Relaxed structures: P63/mmc LaSeF(10-10) on F-43m SiGe(110)

3 cells of LaSeF(10-10) on 5 of SiGe(110), with [1-21-3] along [1-11]; the film is strained by +4.8% and −0.1% in the plane and −1.6% along its normal. The learned potential PET-MAD placed the film on the substrate, for up to three pairs of terminations. DFT then relaxed up to 6 Å on each side of the interface, with the rest of the substrate held and the rest of the film rigid, and the same atoms of each slab alone.

The interface (30 F, 60 Ge, 10 H, 30 La, 30 Se and 60 Si atoms), relaxed in r2SCAN+rVV10:
220
Lattice="-7.8213 5.5305 0 -3.9106 -11.061 0 0 0 57.6" pbc="T T F"
H -5.86 -7.421 7.12
H -9.77 -1.89 7.12
H -5.859 -1.89 7.12
H -1.949 -1.89 7.12
H -5.859 3.64 7.12
H -3.897 -10.541 7.15
H -7.808 -5.011 7.15
H -3.897 -5.011 7.15
H -7.808 0.519 7.15
H -3.897 0.519 7.15
Si -3.903 -9.662 8.358
Ge -5.858 -8.313 8.373
Si -7.814 -4.132 8.358
Si -3.903 -4.132 8.358
Ge -9.769 -2.783 8.373
Ge -5.858 -2.783 8.373
Ge -1.948 -2.783 8.373
Si -7.814 1.399 8.358
Si -3.903 1.399 8.358
Ge -5.858 2.748 8.373
Si -9.771 -6.908 10.292
Si -5.86 -6.908 10.292
Ge -11.725 -5.528 10.293
Ge -7.814 -5.528 10.293
Ge -3.903 -5.528 10.293
Si -9.771 -1.377 10.292
Si -5.86 -1.377 10.292
Si -1.95 -1.377 10.292
Ge -7.814 0.002 10.293
Ge -3.903 0.002 10.293
Si -3.908 -9.677 12.245
Ge -5.862 -8.294 12.247
Si -7.819 -4.147 12.245
Si -3.908 -4.147 12.245
Ge -9.773 -2.764 12.247
Ge -5.862 -2.764 12.247
Ge -1.952 -2.764 12.247
Si -7.819 1.384 12.245
Si -3.908 1.384 12.245
Ge -5.862 2.766 12.247
Si -5.866 -6.913 14.201
Ge -7.821 -5.53 14.201
Ge -3.911 -5.53 14.201
Si -9.777 -1.383 14.201
Si -5.866 -1.383 14.201
Si -1.955 -1.383 14.201
Ge -7.821 0 14.201
Ge -3.911 0 14.201
Ge 0 0 14.201
Si -5.866 4.148 14.201
Si -3.911 -9.678 16.157
Ge -5.866 -8.296 16.157
Si -7.821 -4.148 16.157
Si -3.911 -4.148 16.157
Ge -9.777 -2.765 16.157
Ge -5.866 -2.765 16.157
Ge -1.955 -2.765 16.157
Si -7.821 1.383 16.157
Si -3.911 1.383 16.157
Ge -5.866 2.765 16.157
Si -5.866 -6.913 18.112
Ge -7.821 -5.53 18.112
Ge -3.911 -5.53 18.112
Si -9.777 -1.383 18.112
Si -5.866 -1.383 18.112
Si -1.955 -1.383 18.112
Ge -7.821 0 18.112
Ge -3.911 0 18.112
Ge 0 0 18.112
Si -5.866 4.148 18.112
Si -3.911 -9.678 20.067
Ge -5.866 -8.296 20.067
Si -7.821 -4.148 20.067
Si -3.911 -4.148 20.067
Ge -9.777 -2.765 20.067
Ge -5.866 -2.765 20.067
Ge -1.955 -2.765 20.067
Si -7.821 1.383 20.067
Si -3.911 1.383 20.067
Ge -5.866 2.765 20.067
Si -5.866 -6.913 22.023
Ge -7.821 -5.53 22.023
Ge -3.911 -5.53 22.023
Si -9.777 -1.383 22.023
Si -5.866 -1.383 22.023
Si -1.955 -1.383 22.023
Ge -7.821 0 22.023
Ge -3.911 0 22.023
Ge 0 0 22.023
Si -5.866 4.148 22.023
Si -3.911 -9.678 23.978
Ge -5.866 -8.296 23.978
Si -7.821 -4.148 23.978
Si -3.911 -4.148 23.978
Ge -9.777 -2.765 23.978
Ge -5.866 -2.765 23.978
Ge -1.955 -2.765 23.978
Si -7.821 1.383 23.978
Si -3.911 1.383 23.978
Ge -5.866 2.765 23.978
Ge -3.907 -11.05 25.95
Si -9.768 -6.903 25.935
Si -5.865 -6.918 25.935
Ge -3.915 -5.519 25.938
Si -9.791 -1.395 25.935
Si -5.885 -1.361 25.922
Si -1.947 -1.36 25.907
Ge -7.843 0.008 25.945
Ge -3.916 0.01 25.949
Ge -7.808 -5.509 25.972
Ge -5.856 -8.308 27.895
Si -3.917 -4.086 27.861
Ge -9.812 -2.823 27.867
Ge -1.943 -2.762 27.87
Ge -5.886 -2.747 27.904
Si -7.825 1.359 27.925
Si -3.901 1.357 27.937
Ge -5.868 2.72 27.889
Si -3.94 -9.758 27.973
Si -7.846 -4.172 27.987
Si -9.782 -6.544 29.419
Si -1.887 -0.966 29.401
Si -5.796 -0.952 29.463
Si -5.848 -6.667 29.62
Si -9.879 -1.244 29.621
Ge -3.921 -5.259 29.888
Ge -7.893 0.071 29.986
Ge -7.835 -5.352 30.123
Ge -3.879 -10.855 30.22
Ge -3.814 0.248 30.155
F -5.688 -7.583 31.097
F -10.111 -2.118 31.056
F -5.652 2.495 31.435
La -7.613 -7.99 32.627
La -3.498 -6.224 32.792
La -7.321 1.447 32.754
Se -6.343 -5.202 33.742
Se -2.416 -3.32 33.654
Se -4.566 -8.878 33.841
Se -8.434 -1.425 33.801
Se -4.589 0.356 33.822
Se -6.427 4.159 33.904
F -7.463 -7.934 34.984
La -9.4 -4.2 35.039
La -5.479 -2.418 35.021
La -1.546 -0.554 35.025
F -3.511 -6.061 35.114
F -7.409 1.328 35.105
La -5.513 -7.002 36.17
F -11.357 -5.127 36.237
F -7.419 -3.327 36.175
F -3.504 -1.504 36.163
La -9.363 0.388 36.186
La -5.458 2.228 36.214
Se -8.408 -6.055 37.399
Se -4.514 -4.207 37.403
Se -10.332 -2.405 37.412
Se -6.434 -0.575 37.405
Se -2.555 1.278 37.397
Se -8.427 3.169 37.417
F -5.477 -6.994 38.587
La -11.339 -5.155 38.637
La -7.428 -3.311 38.637
La -3.518 -1.468 38.637
F -9.387 0.38 38.587
F -5.477 2.223 38.587
La -7.429 -7.92 39.762
La -3.518 -6.076 39.762
F -9.385 -4.228 39.811
F -5.474 -2.384 39.811
F -1.564 -0.54 39.811
La -7.429 1.298 39.762
Se -4.492 -8.843 40.991
Se -6.446 -5.155 40.99
Se -2.535 -3.311 40.99
Se -8.402 -1.469 40.991
Se -4.492 0.375 40.991
Se -6.446 4.063 40.99
F -7.432 -7.916 42.171
F -3.521 -6.072 42.171
La -9.383 -4.233 42.22
La -5.473 -2.39 42.22
La -1.562 -0.546 42.22
F -7.432 1.301 42.171
La -5.474 -6.998 43.345
La -9.384 0.376 43.345
La -5.474 2.22 43.345
F -11.341 -5.149 43.394
F -7.43 -3.306 43.394
F -3.519 -1.462 43.394
Se -8.402 -6.085 44.571
Se -4.492 -4.242 44.571
Se -10.366 -2.38 44.573
Se -6.455 -0.537 44.573
Se -2.545 1.307 44.573
Se -8.402 3.132 44.571
F -5.477 -6.996 45.737
F -9.387 0.378 45.737
F -5.477 2.221 45.737
La -11.336 -5.15 45.812
La -7.425 -3.306 45.812
La -3.515 -1.463 45.812
La -7.436 -7.92 46.932
La -3.525 -6.077 46.932
La -7.436 1.297 46.932
F -9.38 -4.228 46.983
F -5.47 -2.385 46.983
F -1.559 -0.541 46.983
Se -4.444 -8.8 48.139
Se -6.491 -5.192 48.134
Se -2.581 -3.349 48.134
Se -8.354 -1.426 48.139
Se -4.444 0.418 48.139
Se -6.491 4.025 48.134
La -9.395 -4.239 49.309
La -5.484 -2.395 49.309
La -1.574 -0.552 49.309
F -11.35 -5.162 50.466
F -7.439 -3.318 50.466
F -3.529 -1.475 50.466

The strained slab of P63/mmc LaSeF(10-10) alone (30 F, 30 La and 30 Se atoms), relaxed in r2SCAN+rVV10:
90
Lattice="-7.8213 5.5305 0 -3.9106 -11.061 0 0 0 33.6" pbc="T T F"
F -2.474 -5.608 7.079
F -5.755 -7.095 7.503
F -5.501 2.224 7.54
La -7.514 -7.935 8.748
La -3.782 -6.158 8.656
La -7.298 1.363 8.844
Se -2.395 -3.285 9.765
Se -8.41 -1.429 9.808
Se -4.588 -8.928 9.874
Se -6.516 -5.098 9.888
Se -4.56 0.336 9.888
Se -6.415 4.111 9.898
F -3.562 -6.07 11.046
F -7.446 -7.925 11.084
La -9.402 -4.191 11.1
La -5.52 -2.37 11.108
La -1.561 -0.576 11.11
F -7.401 1.323 11.133
La -5.485 -6.992 12.237
La -9.424 0.382 12.193
F -11.339 -5.152 12.289
F -7.465 -3.272 12.284
F -3.522 -1.492 12.261
La -5.456 2.233 12.279
Se -4.518 -4.214 13.447
Se -10.374 -2.384 13.448
Se -8.414 -6.047 13.459
Se -6.442 -0.553 13.466
Se -2.548 1.288 13.462
Se -8.425 3.158 13.469
F -5.483 -6.987 14.645
F -9.394 0.387 14.645
F -5.483 2.231 14.645
La -11.345 -5.148 14.694
La -7.434 -3.304 14.694
La -3.524 -1.461 14.694
La -7.435 -7.912 15.819
La -3.525 -6.069 15.819
La -7.435 1.305 15.819
F -9.392 -4.22 15.868
F -5.481 -2.377 15.868
F -1.57 -0.533 15.868
Se -4.498 -8.836 17.049
Se -6.452 -5.148 17.047
Se -2.542 -3.304 17.047
Se -8.409 -1.462 17.049
Se -4.498 0.382 17.049
Se -6.452 4.07 17.047
F -7.438 -7.909 18.228
F -3.528 -6.065 18.228
F -7.438 1.309 18.228
La -9.39 -4.226 18.277
La -5.479 -2.382 18.277
La -1.569 -0.539 18.277
La -5.48 -6.991 19.402
La -9.39 0.383 19.402
La -5.48 2.227 19.402
F -11.347 -5.142 19.451
F -7.436 -3.299 19.451
F -3.526 -1.455 19.451
Se -8.409 -6.078 20.628
Se -4.498 -4.234 20.628
Se -10.372 -2.373 20.63
Se -6.462 -0.529 20.63
Se -2.551 1.314 20.63
Se -8.409 3.14 20.628
F -5.483 -6.989 21.795
F -9.394 0.385 21.795
F -5.483 2.228 21.795
La -11.342 -5.142 21.869
La -7.432 -3.299 21.869
La -3.521 -1.455 21.869
La -7.442 -7.913 22.989
La -3.531 -6.069 22.989
F -9.386 -4.221 23.04
F -5.476 -2.378 23.04
F -1.565 -0.534 23.04
La -7.442 1.305 22.989
Se -4.45 -8.793 24.196
Se -6.497 -5.185 24.191
Se -2.587 -3.341 24.191
Se -8.361 -1.419 24.196
Se -4.45 0.425 24.196
Se -6.497 4.032 24.191
La -9.401 -4.231 25.366
La -5.491 -2.388 25.366
La -1.58 -0.544 25.366
F -11.356 -5.155 26.523
F -7.446 -3.311 26.523
F -3.535 -1.468 26.523
